Relaxed structures from a DFT study of As on Ga's site in InGaAs2 (P-4m2); In and Ga in alternate (001) planes (the real alloy is mostly random)

They can include metastable forms, forms that only their symmetry keeps from distorting, and reference structures, such as a clean host or a free molecule. Many lattices were held, and may come from another functional. Learned potentials proposed many of the starting structures, and made any amorphous part.

A supercell with the defect (109 As, 53 Ga and 54 In atoms), relaxed in r2SCAN:
216
Lattice="12.459 -12.459 0 12.459 12.459 0 0 0 17.7673" pbc="T T T"
In 4.154 -4.143 0.003
In 12.458 8.316 0.003
As 12.273 -10.358 1.57
As 8.301 -6.225 1.606
As 12.45 -6.227 1.605
As 16.621 -6.226 1.605
As 4.156 -2.065 1.612
As 8.309 -2.072 1.607
As 12.459 -2.073 1.608
As 16.612 -2.073 1.608
As 20.761 -2.072 1.607
As 4.338 2.099 1.57
As 8.381 2.081 1.595
As 12.482 2.081 1.6
As 16.589 2.081 1.6
As 20.689 2.081 1.595
As 8.311 6.234 1.606
As 12.46 6.236 1.608
As 16.611 6.236 1.608
As 12.456 10.394 1.612
Ga 14.536 -6.21 2.937
As 2.076 2.059 2.909
Ga 10.373 -6.229 2.961
Ga 6.236 -2.081 2.963
Ga 10.385 -2.077 2.962
Ga 14.535 -2.073 2.96
Ga 18.686 -2.077 2.962
Ga 22.835 -2.081 2.962
Ga 6.342 2.075 2.96
Ga 10.428 2.072 2.959
Ga 14.535 2.071 2.96
Ga 18.642 2.072 2.959
Ga 22.728 2.075 2.96
Ga 6.239 6.231 2.961
Ga 10.386 6.225 2.962
Ga 14.535 6.215 2.961
Ga 18.684 6.225 2.962
Ga 14.535 10.354 2.958
As 10.36 -8.308 4.311
As 14.536 -8.259 4.345
As 6.231 -4.156 4.316
As 10.38 -4.154 4.314
As 14.535 -4.152 4.311
As 18.691 -4.154 4.315
As 6.249 -0.001 4.312
As 10.393 -0.002 4.318
As 14.536 -0.002 4.315
As 18.678 -0.002 4.318
As 22.822 0 4.312
As 14.535 4.144 4.317
As 6.253 4.151 4.311
As 10.393 4.15 4.316
As 18.678 4.15 4.316
As 10.381 8.303 4.315
As 14.536 8.288 4.318
As 2.077 -0.077 4.386
In 12.428 -8.317 5.924
In 4.154 -4.151 5.924
In 8.306 -4.15 5.926
In 12.459 -4.155 5.921
In 16.612 -4.155 5.92
In 4.189 -0.002 5.94
In 8.32 -0.002 5.929
In 12.464 -0.003 5.928
In 16.607 -0.003 5.928
In 20.752 -0.001 5.929
In 24.881 -0.001 5.939
In 4.185 4.142 5.925
In 8.322 4.161 5.93
In 12.464 4.158 5.928
In 16.607 4.158 5.928
In 20.75 4.161 5.93
In 8.306 8.309 5.926
In 12.458 8.308 5.924
As 12.456 -10.383 7.539
As 8.302 -6.224 7.536
As 12.455 -6.236 7.526
As 16.616 -6.235 7.526
As 4.161 -2.08 7.539
As 8.31 -2.076 7.536
As 12.462 -2.081 7.532
As 16.609 -2.081 7.532
As 20.761 -2.076 7.536
As 4.156 2.076 7.538
As 8.311 2.079 7.533
As 12.461 2.078 7.532
As 16.609 2.078 7.532
As 20.76 2.079 7.533
As 8.31 6.235 7.536
As 12.461 6.234 7.534
As 16.61 6.234 7.534
As 12.451 10.379 7.539
Ga 10.382 -6.232 8.885
Ga 14.536 -6.238 8.878
Ga 2.077 -2.077 8.883
Ga 6.234 -2.085 8.89
Ga 10.388 -2.084 8.885
Ga 14.536 -2.086 8.884
Ga 18.683 -2.083 8.885
Ga 2.077 2.072 8.89
Ga 6.238 2.074 8.89
Ga 10.387 2.073 8.885
Ga 14.535 2.073 8.885
Ga 18.684 2.073 8.885
Ga 22.833 2.074 8.89
Ga 6.23 6.227 8.885
Ga 10.387 6.229 8.888
Ga 14.536 6.23 8.887
Ga 18.684 6.229 8.888
Ga 10.378 10.374 8.89
As 10.381 -8.307 10.24
As 14.535 -8.309 10.238
As 6.226 -4.155 10.244
As 10.387 -4.159 10.238
As 14.535 -4.163 10.234
As 18.684 -4.158 10.238
As 2.077 -0.003 10.24
As 6.232 -0.003 10.239
As 10.386 -0.004 10.235
As 14.536 -0.005 10.235
As 18.684 -0.004 10.235
As 22.84 -0.003 10.239
As 6.231 4.152 10.24
As 10.386 4.15 10.236
As 14.536 4.152 10.236
As 18.684 4.15 10.236
As 10.386 8.304 10.244
As 14.535 8.309 10.238
In 12.458 -12.455 11.848
In 8.301 -8.302 11.844
In 12.459 -8.305 11.847
In 8.307 -4.152 11.838
In 12.463 -4.157 11.844
In 16.608 -4.157 11.844
In 4.149 -4.143 11.849
In 4.154 0.004 11.848
In 8.311 0.001 11.842
In 12.461 0.001 11.844
In 16.61 0.001 11.844
In 20.76 0.001 11.842
In 4.154 4.155 11.848
In 8.311 4.157 11.844
In 12.461 4.158 11.846
In 16.61 4.158 11.846
In 8.305 8.307 11.838
In 12.463 8.316 11.849
As 8.296 -6.222 13.446
As 8.314 -2.078 13.446
As 12.462 -2.078 13.449
As 16.609 -2.078 13.449
As 20.756 -2.077 13.446
As 8.313 2.079 13.447
As 20.758 2.079 13.447
As 8.316 6.237 13.446
As 12.459 -10.38 13.458
As 12.46 -6.229 13.457
As 16.611 -6.229 13.457
As 4.151 -2.068 13.46
As 4.153 2.079 13.458
As 12.461 2.079 13.45
As 16.61 2.079 13.45
As 12.463 6.237 13.452
As 16.608 6.237 13.452
As 12.461 10.391 13.46
Ga 10.372 -6.227 14.792
Ga 14.536 -6.238 14.814
Ga 2.076 -2.069 14.82
Ga 6.238 -2.082 14.797
Ga 10.387 -2.081 14.801
Ga 14.535 -2.082 14.802
Ga 18.684 -2.08 14.801
Ga 22.832 -2.082 14.797
Ga 2.077 2.074 14.813
Ga 6.237 2.073 14.8
Ga 10.386 2.074 14.803
Ga 14.535 2.075 14.804
Ga 18.685 2.074 14.803
Ga 22.834 2.073 14.8
Ga 6.24 6.232 14.792
Ga 10.388 6.23 14.803
Ga 14.535 6.231 14.805
Ga 18.683 6.23 14.803
As 10.361 -8.299 16.14
As 6.244 -0.009 16.146
As 22.827 -0.009 16.146
As 6.251 4.16 16.14
As 14.536 -8.315 16.177
As 6.228 -4.153 16.157
As 10.382 -4.154 16.155
As 14.535 -4.156 16.16
As 18.689 -4.154 16.155
As 2.076 0.011 16.184
As 10.389 -0.004 16.153
As 14.535 -0.004 16.154
As 18.682 -0.004 16.153
As 10.39 4.154 16.154
As 14.535 4.154 16.155
As 18.681 4.154 16.154
As 10.383 8.306 16.157
As 14.535 8.309 16.164
In 12.427 -8.289 17.745
In 4.185 4.17 17.746
In 8.306 -4.149 17.763
In 12.456 -4.148 17.765
In 16.615 -4.147 17.764
In 20.765 -4.149 17.763
In 4.181 0.007 17.762
In 8.315 0.001 17.76
In 12.462 0.002 17.763
In 16.609 0.002 17.763
In 20.756 0.001 17.76
In 24.889 0.009 17.763
In 8.316 4.161 17.76
In 12.462 4.161 17.764
In 16.609 4.161 17.763
In 20.754 4.16 17.761

The perfect crystal (InGaAs2), relaxed in r2SCAN with the lattice held:
{"group": "Pm", "cell": {"a": 4.153, "b": 4.153, "c": 5.922, "beta": 90.0}, "sites": [["As", "1a", 0.5001, 0, 0.7286], ["As", "1b", 0, 0.5, 0.2714], ["Ga", "1b", 0.4999, 0.5, 0.5001], ["In", "1a", 0, 0, 0]]}
